Relaxed point defects in Th2Pd2Sb (P4/mbm)

Each is one defect in a periodic cell, named by the atoms that it adds and removes. Nearby atoms may have rearranged, and its site needn't be the most stable one. Unless it was free, the lattice is the bulk crystal's, which may come from another functional.

One Th vacancy (Pd24Sb12Th23), relaxed in r2SCAN:
59
Lattice="7.7218 7.7218 0 -7.7218 7.7218 0 0 0 12.0596" pbc="T T T"
Th -1.319 2.542 0
Th 5.147 6.292 0
Th -2.402 6.366 0
Th 2.431 9.008 0
Th -5.217 9.18 0
Th -1.389 10.194 0
Th 1.353 12.936 0
Pd 0.983 2.887 2.044
Sb 3.833 3.879 2.008
Pd -0.974 4.844 2.044
Pd -4.835 6.747 1.965
Pd 2.877 6.738 1.955
Sb 0.018 7.694 2.008
Pd -2.893 8.69 2.029
Pd 4.842 8.703 1.962
Pd 0.977 10.605 2.008
Sb 3.841 11.573 1.988
Pd -0.977 12.56 2.008
Sb -0.01 15.423 1.988
Th -1.358 2.502 3.995
Th 1.379 5.24 3.972
Th -2.505 6.342 4.014
Th 5.204 6.364 4
Th -5.24 9.078 4.014
Th 2.503 9.065 4
Th -1.362 10.221 4.022
Th 1.361 12.944 4.014
Pd 0.983 2.895 6.03
Sb 3.855 3.867 6.03
Pd -0.966 4.844 6.03
Pd -4.84 6.743 6.03
Pd 2.889 6.75 6.03
Sb 0.006 7.716 6.03
Sb 7.704 7.72 6.03
Pd -2.884 8.698 6.03
Pd 4.846 8.706 6.03
Pd 0.987 10.606 6.03
Sb 3.859 11.565 6.03
Pd -0.977 12.569 6.03
Th -2.505 6.342 8.045
Th -5.24 9.078 8.045
Th -1.362 10.221 8.037
Th 1.361 12.944 8.046
Th -1.358 2.502 8.064
Th 1.379 5.24 8.088
Th 5.204 6.364 8.06
Th 2.503 9.065 8.06
Pd 0.983 2.887 10.015
Pd -0.974 4.844 10.015
Pd -2.893 8.69 10.031
Sb 3.833 3.879 10.052
Pd -4.835 6.747 10.094
Pd 2.877 6.738 10.104
Sb 0.018 7.694 10.052
Pd 4.842 8.703 10.098
Pd 0.977 10.605 10.052
Sb 3.841 11.573 10.072
Pd -0.977 12.56 10.052
Sb -0.01 15.423 10.072
